Relaxed structures from a DFT study of an O vacancy holding one H in amorphous In-Ga-Zn oxide (In:Ga:Zn = 2:3:1)

They can include metastable forms and reference structures, such as a clean host or a free molecule. Learned potentials proposed many of the starting structures, and made any amorphous part.

A periodic cell (Ga36HIn24O101Zn12, charge -1), relaxed in r2SCAN:
174
Lattice="12.9451 0 0 0 12.9451 0 0 0 12.9451" pbc="T T T"
In 0.004 3.355 0.129
O 0.411 1.23 0.296
O 10.358 9.15 0.33
O 5.697 0.161 0.446
Zn 4.872 3.56 0.395
Ga 12.81 6.652 0.403
O 0.683 11.452 0.536
O 6.831 3.5 0.577
In 2.4 6.079 0.579
In 7.779 0.271 0.658
O 9.246 1.846 0.945
O 6.429 6.494 0.94
O 1.657 4.033 1.036
O 0.146 9.06 1.441
O 6.928 9.35 1.441
In 2.063 0.856 1.457
O 3.875 2.255 1.562
O 4.028 4.976 1.591
In 8.1 7.62 1.694
In 11.051 1.097 1.791
O 3.15 9.769 1.777
O 8.841 5.264 1.862
O 11.664 6.916 1.898
Ga 7.889 2.893 2.011
O 11.828 3.029 1.96
Ga 11.152 8.768 1.961
O 8.54 11.791 1.995
In 10.876 4.976 2.213
H 2.529 7.42 2.237
Ga 12.933 11.183 2.243
In 5.175 0.745 2.441
Ga 2.822 3.669 2.418
O 7.133 1.306 2.511
O 11.238 10.573 2.541
Zn 5.468 5.912 2.64
Ga 1.649 8.72 2.582
Ga 7.186 10.693 2.656
O 12.738 0.039 2.77
O 3.203 12.689 2.84
O 9.592 8.371 2.941
Ga 3.832 10.91 3.019
O 5.576 11.522 3.052
O 1.835 2.161 3.243
O 6.455 4.253 3.435
O 1.145 10.393 3.426
O 8.939 3.37 3.528
Zn 0.062 2.963 3.604
Ga 8.201 5.16 3.723
O 7.284 6.808 3.67
In 9.83 11.6 3.69
O 10.392 0.708 3.775
O 2.23 4.792 3.849
O 12.163 4.7 3.931
Zn 0.66 5.927 3.936
O 0.889 7.782 4.021
O 8.212 10.419 4.219
O 4.599 6.565 4.314
O 4.865 1.687 4.404
Ga 12.351 0.135 4.645
O 9.765 5.932 4.568
Ga 9.651 7.787 4.66
In 2.797 0.919 4.763
Ga 5.644 3.361 4.786
O 3.369 10.3 4.751
In 9.164 1.931 5.032
Ga 3.352 5.521 5.107
O 12.57 1.875 5.178
Ga 1.591 10.785 5.155
O 11.171 8.7 5.331
O 11.322 11.672 5.263
O 1.162 12.55 5.297
O 7.901 0.342 5.449
O 5.916 9.228 5.411
In 6.148 7.165 5.557
Ga 0.004 8.16 5.558
O 4.356 4.143 5.833
In 11.233 4.995 5.88
Ga 7.569 9.966 5.864
O 8.381 8.137 6.007
Ga 4.736 10.617 6.003
O 4.071 12.552 6.009
In 5.915 0.713 6.124
O 6.846 2.806 6.106
O 12.778 6.462 6.156
O 10.043 3.341 6.26
O 0.817 9.637 6.415
O 6.435 11.434 6.489
O 2.358 1.985 6.611
O 7.393 5.556 6.613
O 2.482 6.232 6.561
Ga 0.528 2.311 6.729
In 11.207 10.269 6.756
O 0.064 4.057 6.923
O 8.997 10.703 7.074
Ga 8.394 12.549 7.096
O 9.859 0.698 7.303
Ga 8.544 6.78 7.383
Zn 3.689 3.345 7.542
Ga 6.849 4.019 7.533
Ga 0.988 5.554 7.497
O 10.239 6.109 7.51
O 5.376 7.269 7.61
Zn 3.111 0.395 7.707
O 4.861 1.563 7.791
O 4.359 10.2 7.807
Zn 3.688 6.509 8.065
O 12.858 1.37 8.17
In 10.02 2.705 8.196
O 2.114 11.829 8.303
O 7.166 0.047 8.44
O 11.007 8.764 8.356
In 2.338 9.775 8.353
Zn 5.747 11.444 8.427
O 5.297 4.383 8.52
O 11.837 11.337 8.513
O 2.503 4.625 8.676
Zn 0.452 12.52 8.748
O 8.074 3.282 8.761
Ga 11.315 6.85 8.815
O 7.995 7.774 8.799
O 0.186 6.504 8.899
Zn 10.537 12.739 8.915
In 8.937 9.61 9.064
O 3.067 7.969 9.225
In 5.946 8.384 9.229
O 11.289 4.011 9.361
O 6.929 10.278 9.434
O 0.638 9.33 9.505
Ga 5.028 1.352 9.616
O 3.177 1.449 9.675
Ga 11.868 9.882 9.779
O 10.449 1.418 9.88
In 12.416 2.318 9.978
O 9.467 11.536 9.999
Ga 5.341 4.324 10.355
In 7.552 12.286 10.402
O 5.357 12.647 10.436
Ga 7.893 2.72 10.543
Ga 2.36 4.349 10.516
O 10.609 6.427 10.498
In 1.344 7.602 10.455
O 6.042 2.595 10.554
O 0.462 0.326 10.673
O 10.206 9.222 10.709
Ga 2.08 1.221 11.093
O 1.244 2.947 11.065
Ga 10.736 4.615 11.094
O 6.25 5.596 11.279
O 6.143 8.416 11.314
O 8.151 1.109 11.44
O 8.94 4.006 11.392
O 1.825 5.84 11.389
O 3.926 3.987 11.469
O 12.159 10.811 11.475
O 11.433 2.851 11.796
Zn 10.042 1.512 11.911
Ga 10.391 7.76 11.872
O 12.422 7.932 11.952
O 1.931 9.175 11.965
In 9.991 10.883 12.164
Ga 4.579 12.391 12.152
Ga 5.579 7.006 12.319
O 7.889 11.363 12.286
Ga 12.727 12.583 12.296
O 2.96 0.313 12.426
O 4.665 10.577 12.383
Zn 6.559 9.907 12.531
Ga 0.285 9.664 12.598
O 8.9 7.019 12.705
In 7.87 5.185 12.773
O 11.672 5.165 12.814
O 3.911 7.497 12.848
O 10.907 12.814 12.839
Ga 3.47 9.306 12.935

A periodic cell (Ga36HIn24O101Zn12, charge -1), relaxed in HSE06:
174
Lattice="12.9451 0 0 0 12.9451 0 0 0 12.9451" pbc="T T T"
In 0.011 3.322 0.131
O 0.46 1.219 0.298
O 10.338 9.167 0.322
Zn 4.87 3.573 0.397
Ga 12.818 6.666 0.387
O 5.692 0.127 0.465
In 2.388 6.08 0.543
O 0.654 11.431 0.527
O 6.827 3.52 0.577
In 7.766 0.282 0.661
O 9.238 1.842 0.943
O 1.647 4.035 1.036
O 6.449 6.488 0.972
In 2.119 0.905 1.439
O 0.133 9.04 1.418
O 6.935 9.366 1.473
O 3.882 2.275 1.57
O 4.014 4.996 1.581
In 8.091 7.645 1.709
O 3.139 9.785 1.749
In 11.002 1.093 1.822
O 11.639 6.912 1.848
O 11.82 3.001 1.945
O 8.867 5.108 1.853
Ga 11.147 8.76 1.938
Ga 7.917 2.916 2.004
O 8.527 11.814 2.007
In 10.916 4.969 2.149
Ga 12.917 11.187 2.231
H 2.556 7.443 2.251
In 5.182 0.755 2.447
Ga 2.813 3.694 2.416
O 7.117 1.335 2.466
O 11.236 10.55 2.545
Ga 1.631 8.715 2.564
Zn 5.467 5.89 2.659
Ga 7.182 10.72 2.675
O 12.675 0.027 2.766
O 3.208 12.708 2.817
O 9.606 8.346 2.942
Ga 3.822 10.925 2.983
O 5.566 11.531 3.05
O 1.84 2.172 3.236
O 1.137 10.393 3.393
O 6.449 4.273 3.463
Zn 0.045 2.946 3.595
O 8.889 3.322 3.593
Ga 8.229 5.127 3.723
O 7.338 6.793 3.654
In 9.843 11.587 3.677
O 10.354 0.693 3.794
O 12.157 4.7 3.893
O 2.262 4.811 3.862
Zn 0.675 5.916 4.008
O 0.85 7.791 3.997
O 8.224 10.429 4.219
O 4.872 1.691 4.396
O 4.647 6.552 4.371
Ga 12.354 0.117 4.642
O 9.76 5.919 4.599
In 2.794 0.923 4.747
Ga 9.658 7.768 4.661
O 3.364 10.312 4.708
Ga 5.657 3.354 4.799
In 9.168 1.91 5.081
Ga 3.391 5.496 5.128
Ga 1.588 10.772 5.118
O 12.57 1.853 5.17
O 11.319 11.661 5.26
O 1.168 12.536 5.257
O 11.161 8.677 5.365
O 5.918 9.23 5.374
O 7.859 0.36 5.477
In 6.227 7.186 5.536
Ga 0 8.15 5.555
O 4.353 4.105 5.843
In 11.257 4.98 5.863
Ga 7.561 9.973 5.851
O 8.372 8.126 6.006
Ga 4.725 10.633 5.957
O 4.071 12.57 5.969
In 5.889 0.724 6.134
O 6.829 2.81 6.138
O 12.841 6.43 6.11
O 10.071 3.327 6.278
O 0.813 9.641 6.389
O 6.429 11.416 6.48
O 2.339 1.962 6.585
O 7.387 5.568 6.65
O 2.519 6.202 6.591
Ga 0.52 2.306 6.723
In 11.211 10.27 6.75
O 0.059 4.053 6.877
O 8.992 10.699 7.068
Ga 8.356 12.538 7.099
O 9.806 0.705 7.31
Ga 8.59 6.759 7.37
Ga 1.018 5.493 7.54
O 10.287 6.112 7.49
Zn 3.664 3.353 7.564
Ga 6.836 4.02 7.554
Zn 3.106 0.401 7.687
O 5.506 7.387 7.651
O 4.264 10.269 7.724
O 4.847 1.537 7.809
Zn 3.713 6.916 7.869
O 12.831 1.401 8.175
In 10.018 2.716 8.211
O 2.071 11.89 8.332
O 11.01 8.777 8.358
In 2.289 9.865 8.365
Zn 5.749 11.337 8.41
O 5.291 4.38 8.533
O 11.81 11.345 8.505
O 7.138 12.93 8.454
O 2.341 4.444 8.661
O 8.078 3.287 8.772
Ga 11.314 6.854 8.826
O 8.149 7.726 8.842
Zn 0.403 12.556 8.765
O 0.183 6.516 8.876
Zn 10.506 12.751 8.907
In 8.979 9.632 9.041
O 2.996 8.065 9.192
O 11.288 4.011 9.379
In 6.171 8.25 9.361
O 6.957 10.217 9.43
O 0.612 9.352 9.513
Ga 5.022 1.335 9.633
O 3.182 1.443 9.709
Ga 11.852 9.902 9.784
O 10.457 1.43 9.874
In 12.416 2.331 9.988
O 9.455 11.542 10.002
Ga 5.33 4.324 10.36
In 1.325 7.613 10.427
In 7.543 12.283 10.408
O 6.04 2.597 10.549
Ga 2.335 4.328 10.5
O 10.614 6.427 10.51
O 5.369 12.642 10.462
Ga 7.887 2.727 10.552
O 0.445 0.335 10.689
O 10.199 9.23 10.709
Ga 2.07 1.211 11.104
O 1.23 2.935 11.095
Ga 10.739 4.612 11.107
O 6.234 5.61 11.285
O 1.865 5.863 11.333
O 8.151 1.111 11.432
O 8.935 4.016 11.396
O 6.224 8.387 11.402
O 3.911 3.994 11.454
O 12.139 10.821 11.475
O 11.432 2.846 11.802
Zn 10.044 1.504 11.91
Ga 10.383 7.769 11.876
O 12.406 7.936 11.943
O 1.918 9.169 11.952
In 9.991 10.893 12.155
Ga 4.581 12.379 12.158
O 7.9 11.378 12.288
Ga 12.723 12.591 12.314
O 2.969 0.305 12.427
Ga 5.577 6.99 12.371
O 4.664 10.561 12.363
Ga 0.275 9.665 12.585
Zn 6.561 9.936 12.576
O 11.704 5.146 12.812
In 7.876 5.184 12.784
O 8.933 6.992 12.766
O 3.911 7.504 12.847
Ga 3.453 9.308 12.921
O 10.908 12.82 12.855

A periodic cell (Ga36HIn24O101Zn12, charge +1), relaxed in r2SCAN:
174
Lattice="12.9451 0 0 0 12.9451 0 0 0 12.9451" pbc="T T T"
Ga 12.739 6.518 0.037
In 12.934 3.394 0.135
O 0.611 1.273 0.17
Ga 3.582 9.037 0.174
O 10.094 9.363 0.275
O 7.127 3.547 0.446
In 7.657 0.358 0.621
O 5.619 12.832 0.586
O 0.608 11.486 0.652
O 6.481 6.5 0.922
O 9.273 1.786 0.975
O 1.735 4.054 0.994
H 4.853 8.584 1.048
Zn 5.445 3.157 1.168
O 7.123 9.438 1.429
In 2.041 0.755 1.568
O 4.255 4.757 1.586
O 12.734 9.176 1.576
O 3.896 2.102 1.709
In 8.128 7.662 1.693
In 11.047 1.121 1.831
O 8.98 5.078 1.862
O 12.629 6.364 1.851
Ga 10.861 9.312 1.901
Ga 8.164 2.998 1.952
O 11.906 3.031 1.978
O 2.789 9.552 1.981
O 6.804 1.712 2.187
In 11.019 5.018 2.277
Ga 12.75 11.382 2.327
O 8.171 12.13 2.291
Ga 2.87 3.603 2.414
O 10.941 11.055 2.478
In 5.183 0.487 2.573
Zn 5.54 5.937 2.646
Ga 1.227 8.939 2.747
Ga 7.133 10.677 2.732
O 12.813 0.224 2.804
O 9.898 8.074 2.801
O 3.126 12.538 2.926
Ga 3.691 10.728 3.07
O 5.443 11.308 3.183
O 1.846 2.165 3.278
Zn 0.768 5.885 3.388
O 6.502 4.315 3.462
O 8.934 3.317 3.644
O 7.417 6.821 3.612
O 0.724 10.481 3.644
Zn 0.082 2.971 3.687
O 2.333 4.839 3.735
Ga 8.296 5.14 3.739
O 10.466 0.851 3.845
In 9.549 11.914 3.919
O 12.256 4.727 4.015
O 1.127 7.694 4.048
O 8.322 10.234 4.15
O 4.672 6.588 4.306
O 4.966 1.565 4.451
O 9.857 5.922 4.559
Ga 9.777 7.78 4.629
Ga 12.316 0.204 4.719
Ga 5.729 3.27 4.721
In 2.817 0.908 4.763
O 3.225 10.225 4.812
Ga 3.398 5.527 5.055
In 9.245 1.978 5.206
O 11.304 8.697 5.222
O 12.556 1.925 5.262
O 5.939 9.177 5.319
Ga 1.522 10.845 5.267
O 11.249 11.757 5.318
O 8.03 0.243 5.352
O 1.135 12.607 5.393
In 6.263 7.136 5.524
Ga 0.12 8.082 5.554
O 4.387 4.081 5.684
Ga 7.606 9.899 5.81
In 11.333 5.024 5.923
Ga 4.737 10.561 5.903
O 8.466 8.103 5.97
O 4.105 12.509 5.976
O 6.851 2.722 6.143
In 5.959 0.665 6.259
O 10.008 3.466 6.37
O 12.77 6.573 6.44
O 6.459 11.368 6.368
O 0.765 9.641 6.473
O 2.383 1.933 6.585
O 7.456 5.553 6.595
O 2.562 6.23 6.55
In 11.368 10.239 6.709
Ga 0.573 2.355 6.778
O 0.085 4.093 6.902
O 9.049 10.682 7.015
Ga 8.464 12.509 7.064
O 9.825 0.788 7.28
Zn 3.745 3.32 7.364
Ga 8.645 6.763 7.376
Ga 6.858 4.028 7.508
O 10.326 6.114 7.549
Zn 3.137 0.288 7.591
Ga 1.06 5.539 7.55
O 5.57 7.381 7.639
O 4.303 10.209 7.695
Zn 3.776 6.92 7.815
O 4.721 1.497 7.935
O 12.915 1.41 8.22
O 7.106 0.003 8.289
In 9.959 2.795 8.285
O 11.159 8.787 8.334
Zn 5.789 11.295 8.299
O 2.345 4.302 8.413
O 5.277 4.403 8.417
In 2.372 9.839 8.45
O 11.889 11.361 8.524
O 2.181 11.896 8.479
O 7.983 3.273 8.8
Ga 11.477 6.877 8.794
O 8.17 7.782 8.806
Zn 0.485 12.573 8.802
Zn 10.594 12.784 8.845
In 9.017 9.677 8.98
O 0.35 6.471 9.051
O 3.131 8.009 9.255
O 11.315 4.04 9.374
In 6.185 8.28 9.376
O 6.975 10.283 9.406
O 0.755 9.346 9.684
Ga 4.91 1.45 9.771
Ga 11.963 9.896 9.78
O 10.421 1.421 9.867
O 9.41 11.644 9.918
In 12.365 2.313 10.013
O 3.123 1.845 10.125
Ga 2.463 3.652 10.063
Ga 5.329 4.54 10.25
In 7.47 12.349 10.344
O 10.674 6.514 10.475
O 5.315 12.753 10.523
O 5.896 2.782 10.639
Ga 7.759 2.831 10.619
In 1.55 7.588 10.581
O 10.247 9.327 10.642
O 0.431 0.328 10.703
Ga 10.729 4.671 11.047
O 1.118 3.038 11.14
O 3.68 4.563 11.059
O 6.344 5.723 11.168
O 8.953 4.072 11.302
O 8.062 1.185 11.426
O 6.373 8.472 11.414
Ga 1.901 1.242 11.45
O 12.189 10.827 11.513
O 11.407 2.819 11.833
Ga 10.346 7.876 11.814
Zn 9.986 1.538 11.882
O 1.255 6.054 11.979
In 9.946 11.035 12.012
O 12.263 8.064 12.102
Ga 4.507 12.283 12.191
Ga 5.643 7.075 12.314
O 3.825 7.183 12.282
O 1.902 9 12.294
O 4.548 10.476 12.317
O 7.859 11.494 12.273
Ga 12.698 12.562 12.303
O 2.932 0.202 12.544
Zn 6.492 10.028 12.611
In 7.955 5.283 12.689
Ga 0.263 9.692 12.701
O 11.52 5.139 12.759
O 9.029 7.035 12.788
O 10.92 12.88 12.832
In 3.012 5.374 12.895

A periodic cell (Ga36HIn24O101Zn12, charge +1), relaxed in HSE06:
174
Lattice="12.9451 0 0 0 12.9451 0 0 0 12.9451" pbc="T T T"
Ga 12.741 6.5 0.019
In 12.939 3.363 0.123
Ga 3.582 9.051 0.145
O 0.637 1.259 0.175
O 10.116 9.36 0.268
O 7.139 3.572 0.476
In 7.655 0.342 0.625
O 0.593 11.464 0.641
O 5.625 12.807 0.602
O 6.496 6.507 0.939
O 9.267 1.763 0.982
O 1.736 4.042 0.973
H 4.903 8.64 0.987
Zn 5.456 3.186 1.203
O 7.143 9.45 1.438
In 2.094 0.799 1.551
O 4.241 4.769 1.586
O 12.744 9.142 1.558
O 3.902 2.116 1.723
In 8.125 7.672 1.702
In 11.032 1.116 1.841
O 12.624 6.328 1.827
O 9.011 5.063 1.874
Ga 10.878 9.29 1.893
Ga 8.167 2.978 1.954
O 11.906 3.011 1.959
O 2.823 9.535 1.975
O 6.797 1.703 2.163
In 11.037 4.989 2.241
Ga 12.751 11.397 2.313
O 8.184 12.13 2.292
Ga 2.861 3.624 2.412
O 10.958 11.024 2.483
In 5.186 0.493 2.577
Zn 5.544 5.939 2.665
Ga 1.242 8.947 2.719
Ga 7.131 10.692 2.734
O 12.777 0.225 2.807
O 9.885 8.085 2.805
O 3.131 12.552 2.91
Ga 3.689 10.74 3.063
O 5.441 11.318 3.176
O 1.851 2.171 3.273
Zn 0.742 5.89 3.402
O 6.492 4.311 3.471
O 7.422 6.814 3.614
O 0.76 10.5 3.596
Zn 0.071 2.954 3.683
O 8.903 3.3 3.651
O 2.332 4.863 3.729
Ga 8.303 5.134 3.727
O 10.442 0.837 3.846
In 9.572 11.89 3.901
O 12.23 4.711 3.996
O 1.101 7.711 4.02
O 8.306 10.262 4.161
O 4.687 6.584 4.339
O 4.966 1.569 4.447
O 9.832 5.917 4.593
Ga 9.759 7.768 4.628
Ga 12.32 0.192 4.718
Ga 5.717 3.278 4.736
In 2.814 0.908 4.755
O 3.227 10.244 4.806
Ga 3.394 5.533 5.063
In 9.245 1.97 5.202
O 11.272 8.688 5.231
Ga 1.51 10.834 5.245
O 12.56 1.908 5.261
O 5.934 9.184 5.35
O 11.248 11.75 5.311
O 7.996 0.281 5.377
O 1.142 12.597 5.373
In 6.27 7.149 5.54
Ga 0.092 8.084 5.526
O 4.357 4.073 5.678
Ga 7.599 9.911 5.816
In 11.33 5.015 5.914
Ga 4.729 10.575 5.911
O 8.447 8.105 5.964
O 4.105 12.524 5.97
O 6.815 2.74 6.166
In 5.949 0.68 6.258
O 10.027 3.439 6.367
O 12.788 6.549 6.376
O 0.698 9.654 6.417
O 6.452 11.381 6.369
O 2.373 1.923 6.572
O 7.439 5.57 6.629
O 2.577 6.231 6.57
In 11.385 10.236 6.701
Ga 0.569 2.353 6.777
O 0.083 4.091 6.888
O 9.036 10.688 7.019
Ga 8.444 12.512 7.061
O 9.812 0.777 7.284
Zn 3.735 3.322 7.367
Ga 8.657 6.767 7.364
Ga 6.851 4.036 7.528
Ga 1.053 5.541 7.532
O 10.338 6.125 7.534
Zn 3.135 0.291 7.58
O 5.575 7.41 7.672
O 4.291 10.242 7.699
Zn 3.772 6.972 7.829
O 4.723 1.493 7.942
O 12.929 1.42 8.231
In 9.952 2.778 8.278
O 11.155 8.799 8.334
Zn 5.818 11.276 8.299
O 7.109 12.932 8.309
O 2.323 4.285 8.416
O 5.279 4.405 8.441
O 11.886 11.363 8.516
O 2.192 11.921 8.525
In 2.427 9.89 8.566
O 7.993 3.275 8.804
Ga 11.458 6.887 8.797
O 8.213 7.785 8.802
Zn 0.476 12.576 8.81
Zn 10.578 12.776 8.842
O 0.331 6.485 9.02
In 9.031 9.688 8.973
O 3.104 8.027 9.282
O 11.295 4.019 9.377
In 6.252 8.253 9.397
O 6.995 10.264 9.411
O 0.746 9.357 9.677
Ga 4.918 1.455 9.775
Ga 11.956 9.907 9.775
O 10.426 1.419 9.857
O 9.413 11.637 9.932
In 12.356 2.31 10.012
O 3.136 1.849 10.136
Ga 2.463 3.644 10.064
Ga 5.329 4.538 10.271
In 7.482 12.349 10.351
O 10.668 6.509 10.474
O 5.338 12.773 10.539
O 5.91 2.785 10.637
Ga 7.769 2.831 10.619
In 1.506 7.591 10.563
O 10.244 9.323 10.639
O 0.429 0.322 10.715
Ga 10.72 4.663 11.039
O 1.113 3.021 11.127
O 3.674 4.557 11.062
O 6.333 5.719 11.198
O 8.945 4.081 11.311
Ga 1.903 1.232 11.44
O 8.068 1.187 11.424
O 6.373 8.456 11.423
O 12.182 10.822 11.508
O 11.412 2.794 11.832
Ga 10.343 7.874 11.811
Zn 9.993 1.515 11.88
O 1.264 6.067 11.963
In 9.947 11.024 12.012
O 12.261 8.046 12.092
Ga 4.52 12.294 12.19
Ga 5.641 7.079 12.344
O 3.829 7.173 12.339
O 1.899 9.005 12.273
O 4.538 10.489 12.271
O 7.869 11.497 12.272
Ga 12.698 12.555 12.309
O 2.953 0.222 12.54
Zn 6.479 10.023 12.619
O 11.545 5.112 12.73
In 7.958 5.29 12.701
Ga 0.256 9.681 12.69
O 9.041 7.03 12.808
O 10.925 12.866 12.843
In 3.005 5.368 12.886

A periodic cell (Ga36HIn24O101Zn12, charge +1), relaxed in r2SCAN:
174
Lattice="12.9451 0 0 0 12.9451 0 0 0 12.9451" pbc="T T T"
Ga 3.447 9.225 0.04
O 0.652 1.179 0.242
In 12.924 3.374 0.172
In 2.948 5.682 0.17
O 9.937 9.382 0.208
O 5.667 0.058 0.571
O 7.125 3.442 0.635
O 0.523 11.267 0.625
In 7.736 0.258 0.662
O 6.483 6.455 0.939
O 9.302 1.737 0.989
O 1.69 4.153 1.042
Zn 5.338 3.339 1.062
O 6.955 9.314 1.429
O 12.485 8.931 1.53
In 2.071 0.718 1.635
O 4.214 4.844 1.647
In 11.17 1.091 1.722
O 3.946 2.185 1.707
O 12.395 6.333 1.725
In 8.122 7.586 1.687
H 12.459 7.93 1.675
Ga 10.657 9.428 1.848
O 8.95 5.334 1.901
O 3.321 9.517 1.892
Ga 8.13 2.79 2.077
O 11.924 3.049 2.05
O 8.45 11.83 2.058
Ga 2.84 3.615 2.427
Ga 12.902 11.211 2.385
O 7.119 1.347 2.514
In 10.903 4.946 2.514
In 5.229 0.599 2.592
Ga 1.799 8.443 2.621
O 11.082 11.027 2.552
Zn 5.517 5.967 2.712
Ga 7.208 10.617 2.674
O 12.926 0.097 2.764
O 9.789 8.174 2.818
O 3.248 12.562 2.943
Ga 3.912 10.784 3.049
Zn 0.78 5.948 3.172
O 5.629 11.432 3.185
O 1.872 2.136 3.288
O 1.066 10.171 3.386
O 6.489 4.246 3.49
O 9.061 3.407 3.575
O 10.544 0.847 3.749
Ga 8.216 5.17 3.739
O 7.279 6.805 3.653
Zn 0.156 3.039 3.755
O 2.235 4.779 3.764
In 9.6 11.928 3.862
O 12.319 4.803 4.075
O 8.355 10.274 4.146
O 1.277 7.537 4.243
O 4.551 6.591 4.334
O 4.908 1.631 4.49
O 9.858 5.937 4.506
Ga 12.404 0.164 4.648
Ga 9.829 7.809 4.629
In 2.827 0.877 4.805
Ga 5.626 3.345 4.807
O 3.39 10.234 4.765
In 9.361 1.961 5.124
Ga 3.241 5.561 5.079
Ga 1.606 10.686 5.078
O 11.383 8.676 5.199
O 8.051 0.311 5.298
O 12.612 1.873 5.257
O 5.987 9.198 5.335
O 11.291 11.768 5.273
O 1.199 12.457 5.253
In 6.151 7.146 5.54
Ga 0.176 8.007 5.606
O 4.285 4.151 5.766
Ga 7.658 9.902 5.797
O 8.52 8.127 5.941
Ga 4.815 10.582 5.939
In 11.318 5.057 5.953
O 4.168 12.524 6.047
O 6.755 2.79 6.208
In 5.975 0.745 6.27
O 10.035 3.455 6.322
O 0.86 9.624 6.426
O 6.535 11.397 6.381
O 2.341 1.892 6.63
O 7.39 5.585 6.587
O 2.45 6.194 6.635
O 12.627 6.65 6.702
In 11.404 10.26 6.656
Ga 0.532 2.323 6.829
O 0.079 4.082 6.899
O 9.086 10.719 6.981
Ga 8.45 12.529 7
O 9.838 0.792 7.222
Zn 3.671 3.329 7.442
Ga 8.572 6.81 7.359
O 10.215 6.078 7.543
Zn 3.154 0.287 7.635
Ga 6.789 4.1 7.557
O 5.458 7.366 7.593
Ga 1.015 5.48 7.668
O 4.383 10.189 7.743
Zn 3.734 6.743 7.908
O 4.672 1.553 8.007
O 7.111 0.108 8.244
In 9.931 2.767 8.236
O 12.874 1.4 8.285
O 11.118 8.829 8.254
In 2.372 9.823 8.345
Zn 5.764 11.455 8.293
O 5.221 4.49 8.502
O 11.902 11.389 8.479
O 2.217 11.883 8.515
O 2.323 4.308 8.566
Ga 11.491 6.955 8.599
O 8.015 7.894 8.707
O 7.979 3.346 8.795
Zn 0.517 12.562 8.84
Zn 10.609 12.809 8.795
In 8.957 9.724 8.929
O 0.28 6.39 9.158
In 6.006 8.47 9.231
O 3.154 8.007 9.271
O 11.292 3.969 9.371
O 6.932 10.391 9.387
O 0.703 9.313 9.509
Ga 11.931 9.914 9.709
O 10.343 1.432 9.842
Ga 4.881 1.501 9.838
O 9.393 11.684 9.861
In 12.311 2.26 10.118
O 3.156 1.957 10.314
Ga 2.452 3.759 10.272
Ga 5.281 4.575 10.342
O 10.546 6.62 10.283
In 7.469 12.41 10.306
In 1.465 7.619 10.484
O 5.301 12.774 10.52
Ga 7.758 2.851 10.583
O 10.194 9.355 10.569
O 0.482 0.274 10.746
O 5.894 2.827 10.685
Ga 10.617 4.849 10.828
O 1.078 3.032 11.219
O 3.666 4.748 11.228
O 8.984 4.026 11.349
O 6.39 5.638 11.285
O 6.334 8.485 11.296
O 8.018 1.211 11.418
O 12.162 10.78 11.438
Ga 1.902 1.227 11.536
Ga 10.238 7.89 11.712
Zn 9.905 1.516 11.885
In 9.927 11.052 11.934
O 11.519 2.4 12.032
O 1.305 6.156 11.969
O 12.17 8.002 12.005
O 1.825 9.078 12.138
O 7.829 11.49 12.205
Ga 4.573 12.325 12.23
Ga 5.772 7.084 12.29
Ga 12.703 12.483 12.315
O 11.582 4.997 12.425
O 4.641 10.497 12.399
Zn 6.598 9.978 12.542
O 2.949 0.137 12.596
O 8.964 7.01 12.687
O 4.022 7.46 12.702
Ga 0.14 9.589 12.661
In 7.994 5.174 12.808
Ga 12.65 6.414 12.828
O 10.922 12.759 12.853
